Relaxed surfaces of La11V4O26 (P-1)

Miller indices refer to the conventional cell with roughly a = 7.1 Å, b = 10.3 Å, c = 10.4 Å, alpha = 77.3°, beta = 71.4°, gamma = 69.8°. A slab's termination, or an adsorbate's site, needn't be the most stable one. Unless it was free, the lattice is the bulk crystal's, which may come from another functional.

A (012) slab (55 La, 130 O and 20 V atoms, net moment 5 μB), relaxed in r2SCAN with the first 65 atoms held:
205
Lattice="7.0857 0 0 -3.3465 20.4401 0 0 0 40.3208" pbc="T T F"
O 1.988 8.436 16.638
La 4.344 7.785 16.702
O 2.682 17.338 16.837
O 1.974 0.56 16.893
O 0.773 15.51 16.905
O 4.385 10.197 17.04
La 2.048 10.922 17.137
O 5.104 2.634 17.17
V 1.044 17.191 17.251
O -0.241 11.556 17.39
La 3.054 4.384 17.511
O 0.528 4.906 17.871
O 2.276 13.184 17.913
La -0.249 13.706 18.273
O 3.045 6.533 18.394
V 1.76 0.899 18.533
La 0.757 7.168 18.647
O -2.3 15.455 18.614
O 5.505 7.893 18.744
O 0.122 0.751 18.947
O 2.032 2.58 18.879
O 0.83 17.53 18.891
O 0.816 9.654 19.147
La -1.54 10.305 19.082
La 6.443 3.247 19.227
O 3.162 10.798 19.542
O 3.911 18.241 19.503
O 2.787 0.027 19.61
O 4.474 4.358 19.607
O -1.622 12.549 19.883
V 4.333 16.625 19.858
La 1.969 19.843 19.951
La 3.149 13.257 20.16
La 4.329 6.671 20.369
O 0.834 13.965 20.438
V 1.965 9.889 20.463
O 5.17 1.716 20.714
O -0.228 6.047 20.71
O 2.387 8.273 20.818
O 3.135 15.716 20.779
La 3.201 2.827 21.094
La 0.752 16.209 21.239
O -1.604 16.86 21.174
O 0.527 3.494 21.442
O 2.437 5.322 21.374
O 5.468 8.984 21.43
O 0.793 18.621 21.577
O 1.512 11.058 21.707
La -1.545 19.346 21.673
V 0.799 5.175 21.787
O 3.253 19.981 21.927
La -0.539 12.808 22.048
O 2.031 1.168 22.45
O 4.022 13.33 22.407
La 6.591 1.69 22.81
O -0.547 14.958 22.93
V 5.254 9.323 23.07
O 4.54 3.44 23.15
La 4.25 15.592 23.184
O 1.913 16.317 23.28
O 0.585 5.514 23.428
O -1.561 11.004 23.416
O 3.616 9.175 23.484
La 1.953 18.729 23.619
O -2.776 18.078 23.683
O 6.194 5.119 7.99
La -0.738 7.988 8.602
O 4.226 8.569 8.994
O -0.554 10.077 9.239
O 3.899 4.291 9.496
V 5.548 4.747 9.461
O 0.975 18.9 9.649
O 2.237 11.415 9.682
O -0.427 14.901 9.814
La 4.42 10.741 10.04
O 3.12 1.012 10.195
O 5.488 6.355 10.165
O 4.308 13.358 10.158
La 1.87 13.651 10.159
La 3.113 7.142 10.447
O 0.814 7.854 10.389
O -0.472 3.9 10.578
V 0.831 20.207 10.681
La 2.096 3.169 10.85
V -1.325 13.923 10.873
La 0.863 10.262 11.091
O -0.305 12.579 11.073
O 2.024 15.653 11.108
La 0.025 17.027 11.096
O 5.684 0.343 11.343
O -2.199 17.606 11.496
O 3.091 9.303 11.628
O 1.961 5.41 11.71
O 0.027 19.413 12
La -0.155 6.322 12.089
O -1.422 9.989 12.142
La -2.495 19.772 12.1
O -1.506 14.835 12.343
O 0.938 1.809 12.395
O 2.315 12.471 12.358
O 4.49 7.191 12.53
La 5.727 2.485 12.672
O 3.425 3.19 12.747
La 3.374 16.399 12.834
V 4.421 8.986 12.865
O 0.739 16.959 13.367
O 5.88 4.741 13.458
La 3.408 5.323 13.749
O 3.221 18.653 13.705
O 1.359 7.187 14.041
V 2.004 12.883 13.968
O -1.422 19.945 14.222
O 0.35 12.72 14.318
O 2.281 14.565 14.288
La 0.964 19.151 14.267
O 4.465 1.193 14.479
La 2.104 1.883 14.462
O 4.319 9.164 14.563
La -0.376 15.266 14.606
O -0.298 2.326 14.974
O 0.337 9.726 14.961
O -2.383 16.367 14.994
O 3.004 12.046 15.104
O 1.979 4.14 15.316
V 0.849 8.178 15.352
La -1.561 11.413 15.412
La -0.378 4.671 15.702
La -2.569 18.7 15.77
V 5.549 1.399 15.949
O 4.437 5.535 15.934
O -1.669 13.735 16.135
O -0.338 7.258 16.194
O -0.039 18.047 16.214
O 2.508 20.172 16.273
La 3.45 14.844 16.512
La 2.848 11.67 23.809
O 3.79 6.342 24.047
O -0.749 8.467 24.106
O -0.45 19.256 24.127
O 0.881 12.779 24.186
O 5.207 0.538 24.386
V 4.096 4.675 24.372
La 2.937 1.403 24.619
La 1.781 7.814 24.55
La 0.773 15.101 24.909
O 0.58 1.934 25.004
V -1.637 18.336 24.969
O 3.294 14.467 25.217
O 2.857 3.747 25.347
O 1.596 10.147 25.327
O -1.125 16.787 25.36
La -0.411 11.248 25.715
O 5.18 4.881 25.841
O 1.979 17.35 25.758
La 0.455 4.19 25.859
O 4.017 11.949 26.032
O -1.138 13.794 26.002
O 0.635 6.569 26.099
La 5.334 7.363 26.054
O -2.147 19.327 26.28
V 4.294 13.631 26.352
La 6.236 0.751 26.571
O 3.077 7.861 26.615
O 3.765 1.332 26.863
O -1.527 9.555 26.954
La 2.924 10.115 27.486
V 1.877 17.527 27.456
O 6.22 2.883 27.574
La 3.918 3.589 27.649
O 1.807 19.323 27.791
O 1.621 4.265 27.926
O 0.718 11.679 27.977
O 3.983 14.043 27.963
La 1.708 6.742 28.221
O 0.634 16.525 28.178
La -0.632 20.192 28.232
O -0.815 7.101 28.321
O 0.597 0.663 28.61
O 3.207 17.21 28.693
O 1.411 8.908 28.824
O 3.96 5.73 28.978
La -0.813 9.487 29.225
O 4.274 10.861 29.213
O -0.482 13.935 29.247
La -1.651 16.252 29.229
V 0.538 12.591 29.448
La 0.462 2.905 29.471
V 5.466 6.307 29.64
O 3.03 2.173 29.743
O -1.602 18.66 29.932
La 3.185 19.371 29.873
O -0.562 5.062 30.126
La 4.427 12.862 30.162
O 1.989 13.155 30.162
O 0.81 20.159 30.155
La 1.877 15.773 30.281
O -0.361 11.613 30.507
O 4.061 15.099 30.639
O 5.323 7.614 30.672
O 5.745 1.783 30.825
V 4.097 1.326 30.86
O -0.234 16.437 31.082
O 2.072 17.945 31.327
La -0.05 18.526 31.719
O 3.45 0.954 32.331

A (001) slab (22 La, 52 O and 8 V atoms, net moment 2 μB), relaxed in r2SCAN with the first 46 atoms held:
82
Lattice="7.0857 0 0 3.4935 9.5681 0 0 0 34.8213" pbc="T T F"
O 2.375 0.01 12.424
La 6.935 0.64 12.493
V 4.431 3.962 12.505
O 3.351 7.897 12.735
La 5.64 7.218 12.813
O 7.977 6.534 13.072
O 5.581 4.793 13.552
O 3.234 3.598 13.747
La 7.937 4.25 13.918
O 0.933 1.895 14.277
La 3.248 1.14 14.368
O 5.563 0.384 14.459
La 9.138 7.597 14.818
O 6.755 8.249 14.989
O 4.408 7.055 15.184
O 2.012 5.313 15.664
La 4.349 4.63 15.923
O 6.637 3.95 16
La 6.646 1.639 16.242
V 5.558 7.886 16.231
O 4.12 2.27 16.312
O 5.104 9.505 16.772
O 5.979 6.632 17.31
O 9.06 7.548 17.511
La 7.921 5.008 17.675
O 0.98 2.61 18.1
O 5.624 0.7 18.302
La 2.95 1.452 18.292
O 3.364 4.62 18.271
V 8.846 8.624 18.795
O 6.029 4.297 19.198
O 7.208 8.69 19.229
V 4.391 4.364 19.632
La 6.793 1.967 20.135
O 4.119 2.719 20.125
O 9.873 8.367 20.156
O 1.677 0.809 20.327
La 5.316 7.979 20.753
O 4.177 5.439 20.916
O 7.257 6.356 21.117
O 8.133 3.482 21.655
O 5.623 1.149 22.116
La 3.097 1.78 22.185
V 7.679 5.101 22.196
O 6.599 9.037 22.427
La 8.888 8.358 22.504
O 5.734 6.037 8.193
O 7.305 3.046 8.449
O 5.711 9.007 8.355
La 6.8 0.403 8.737
O 4.981 1.621 8.742
V 5.48 7.46 9.066
La 5.162 3.893 9.277
O 3.802 7.556 9.432
O 2.897 3.281 9.494
V 1.227 3.16 9.824
La 3.472 0.653 10.325
O 1.003 1.488 10.43
O 6.539 7.51 10.457
O 9.065 9.194 10.597
O 7.713 4.363 10.899
La 9.158 6.843 11.079
O 4.223 5.229 11.255
O 4.871 2.408 11.714
O 4.086 7.77 22.854
O 8.863 5.835 23.176
O 6.447 4.753 23.322
La 4.128 5.442 23.855
O 4.151 3.008 24.044
O 1.662 1.545 24.072
La 6.466 2.295 24.129
La 5.372 8.75 24.554
O 7.826 8.037 24.654
O 6.473 0.041 25.258
O 5.489 6.595 25.288
O 2.774 4.965 25.674
La 7.671 5.761 25.695
La 2.628 2.75 25.852
O 7.475 3.461 25.861
V 8.5 8.958 25.963
O 3.767 0.535 26.281
O 8.636 7.765 27.102

A (110) slab (22 La, 52 O and 8 V atoms, net moment 2 μB), relaxed in r2SCAN:
82
Lattice="10.2202 0 0 -0.0746 10.2842 0 0 0 29.3214" pbc="T T F"
O 5.64 1.711 8.128
La 9.324 3.083 8.111
O 4.228 4.088 8.593
O 1.261 2.755 8.706
V 5.61 3.199 8.928
O 7.151 4.06 8.86
O 9.898 5.096 8.919
La 1.997 4.795 9.577
O 5.854 6.968 9.646
O 9.103 1.806 9.837
La 5.091 0.15 10.092
La 8.193 5.915 10.268
La 1.088 1.374 10.618
O 5.526 2.594 10.564
O 8.86 8.165 10.974
V 5.053 6.873 11.115
O 3.945 5.575 11.205
O 6.744 0.14 11.426
O 3.391 0.915 11.44
O 1.816 3.517 11.377
O 0.618 6.36 11.479
O 4.367 8.423 11.474
O 1.217 9.217 11.548
La 7.773 2.228 11.76
V 0.099 7.964 11.86
O 8.453 4.558 12.122
O 6.4 6.623 12.205
La 3.956 3.062 12.427
O 10.086 1.982 12.566
La 7.308 8.835 13.052
La 0.417 4.471 13.242
O 6.134 3.047 13.33
La 3.169 9.681 13.435
O 9.754 8.103 13.464
O 8.226 0.684 14.096
La 6.992 5.153 14.143
V 9.967 1.129 14.171
O 2.639 4.012 14.21
O 3.794 1.476 14.285
O 5.428 9.475 14.277
O 1.141 0.218 14.622
O 1.608 6.441 14.699
O 9.175 5.183 15.036
O 7.467 7.468 15.044
O 0.109 2.647 15.111
La 5.977 1.506 15.178
V 3.002 5.53 15.15
O 4.743 5.975 15.225
La 9.725 7.262 15.886
O 3.141 8.84 15.858
O 6.835 3.612 15.992
La 2.331 2.188 16.079
La 5.587 8.108 16.27
O 2.883 4.677 16.755
La 9.013 3.597 16.895
O 6.569 0.036 17.116
O 4.516 2.101 17.2
V 2.576 8.979 17.462
La 5.196 4.431 17.561
O 2.13 0.298 17.842
O 1.457 7.726 17.773
O 8.527 8.52 17.848
O 0.932 3.142 17.944
O 9.578 5.744 17.881
O 6.224 6.519 17.895
O 9.023 1.084 18.117
V 7.841 10.07 18.207
O 4.034 8.778 18.348
La 1.66 5.285 18.704
O 7.442 4.065 18.757
La 4.776 0.744 19.053
La 7.877 6.509 19.23
O 3.866 4.853 19.484
La 0.752 1.864 19.745
O 7.04 9.975 19.676
O 3.071 1.563 20.403
V 7.359 3.46 20.393
O 5.818 2.599 20.461
O 1.487 3.904 20.616
O 8.741 2.571 20.728
La 3.644 3.576 21.211
O 7.328 4.948 21.193

A (123) slab (44 La, 104 O and 16 V atoms, net moment 4 μB), relaxed in r2SCAN with the first 72 atoms held:
164
Lattice="14.3377 0 0 -0.1645 14.788 0 0 0 27.9376" pbc="T T F"
O 9.63 1.184 11.707
O 5.752 2.285 11.694
O 4.024 10.09 11.722
O 2.048 3.198 11.796
V 6.401 3.906 11.932
O 1.012 6.835 11.866
O 6.821 12.212 11.906
O 10.985 8.159 12.211
La 11.92 10.511 12.188
La 0.452 13.217 12.159
La 3.542 1.338 12.289
O 5.25 5.107 12.319
La 13.11 6.619 12.307
V 4.919 8.705 12.271
La 7.402 0.502 12.419
La 4.158 12.483 12.373
La 10.482 3.308 12.466
La 1.531 9.172 12.532
O 9.391 10.685 12.52
La 11.099 14.453 12.549
V 9.721 7.086 12.568
O 3.655 7.632 12.627
La 14.188 2.574 12.68
La 2.72 5.28 12.651
O 7.819 3.579 12.932
V 8.24 11.885 12.907
O 13.628 8.956 12.973
O 12.592 12.593 13.043
O 10.616 5.701 13.117
O 1.857 11.52 13.117
O 8.889 13.506 13.144
O 5.01 14.607 13.132
O 1.425 0.695 13.331
O 12.031 1.853 13.408
O 5.796 9.049 13.672
O 8.785 7.605 13.92
O 0.578 4.615 14.018
O 3.567 3.171 14.265
O 11.67 10.366 14.53
O 7.938 11.524 14.606
O 7.507 0.7 14.821
O 13.085 6.518 14.821
O 4.189 12.4 14.806
O 0.31 13.501 14.793
O 10.944 14.414 14.895
V 1.124 0.335 15.031
O 10.072 3.263 14.965
O 1.544 8.641 15.005
O 5.708 4.587 15.31
La 6.643 6.939 15.286
La 9.513 9.646 15.258
O 14.31 1.535 15.418
La 7.832 3.048 15.406
V 13.98 5.133 15.37
La 12.438 12.555 15.388
La 13.219 8.912 15.471
La 1.961 11.718 15.518
La 10.591 5.6 15.631
O 4.114 7.113 15.619
La 5.821 10.881 15.648
La 5.041 14.524 15.565
V 4.444 3.514 15.666
O 12.715 4.061 15.726
La 11.781 1.708 15.75
La 8.747 13.79 15.779
O 2.542 0.007 16.031
V 2.962 8.313 16.006
O 8.351 5.385 16.072
O 7.315 9.022 16.142
O 5.339 2.13 16.215
O 3.612 9.935 16.243
O 14.07 11.036 16.231
O 11.106 5.718 8.088
O 11.185 11.647 8.205
O 8.133 2.744 8.349
O 14.176 9.481 8.46
O 4.505 3.937 8.606
O 7.309 6.747 8.672
V 11.619 7.23 8.705
O 3.603 7.746 8.721
O 1.899 11.513 8.724
O 0.563 4.886 8.752
O 9.177 13.588 8.782
O 6.28 10.298 8.886
La 8.804 4.916 8.989
O 12.151 0.91 9.092
O 10.359 8.246 9.067
La 5.946 2.235 9.159
La 4.072 9.96 9.216
La 2.773 13.88 9.19
La 9.515 1.175 9.33
V 10.167 12.215 9.313
O 0.326 14.404 9.278
La 2.323 3.433 9.402
La 12.745 4.174 9.383
La 1.408 6.975 9.402
V 0.702 10.468 9.447
La 5.1 6.077 9.462
La 6.956 12.525 9.487
La 7.932 8.738 9.595
O 3.653 1.265 9.719
O 8.864 11.063 9.654
V 13.658 0.729 9.831
O 4.548 12.542 9.772
O -0.005 2.316 9.934
O 12.874 6.796 9.86
O 7.246 0.308 10.019
O 10.428 3.531 10.027
O 1.784 9.299 10.194
O 6.857 4.283 10.285
O 2.928 5.473 10.354
O 14.176 11.148 10.802
O 10.982 12.587 10.801
O 5.837 8.172 10.92
O 8.833 6.728 11.181
O 2.598 13.909 11.433
O 13.459 0.335 11.51
O 12.809 4.245 11.679
O 10.892 7.974 16.259
O 10.242 11.885 16.428
O 6.6 13.099 16.505
O 0.53 5.491 16.757
O 3.526 4.048 17.018
O 9.524 1.071 17.136
O 12.555 14.421 17.137
O 6.435 6.746 17.584
O 7.579 2.92 17.743
O 2.506 7.936 17.652
O 13.273 8.689 17.911
O 2.117 11.912 17.918
O 9.368 9.903 18.004
O 10.827 5.424 18.077
V 10.043 11.491 18.107
O 5.71 10.954 18.218
O 4.651 14.466 18.165
O 0.499 1.156 18.284
La 1.431 3.481 18.343
V 8.662 1.752 18.491
La 7.955 5.245 18.535
La 4.263 6.142 18.476
La 7.04 8.786 18.535
La 2.242 14.483 18.451
V 13.534 0.005 18.625
La 10.956 8.046 18.555
La 14.186 11.045 18.607
La 5.291 2.259 18.722
O 8.873 12.603 18.66
La 6.425 13.128 18.748
La 3.417 9.984 18.778
O 11.55 11.31 18.846
O 13.342 3.974 18.87
La 0.559 7.304 18.949
O 3.083 1.922 19.051
O 7.464 0.706 19.214
O 5.76 4.474 19.217
V 12.081 4.99 19.233
O 8.8 7.334 19.186
O 0.021 13.42 19.155
O 2.054 5.472 19.265
O 4.858 8.283 19.331
O 9.525 2.739 19.477
O 1.23 9.475 19.588
O 12.516 0.573 19.733
O 12.595 6.502 19.85
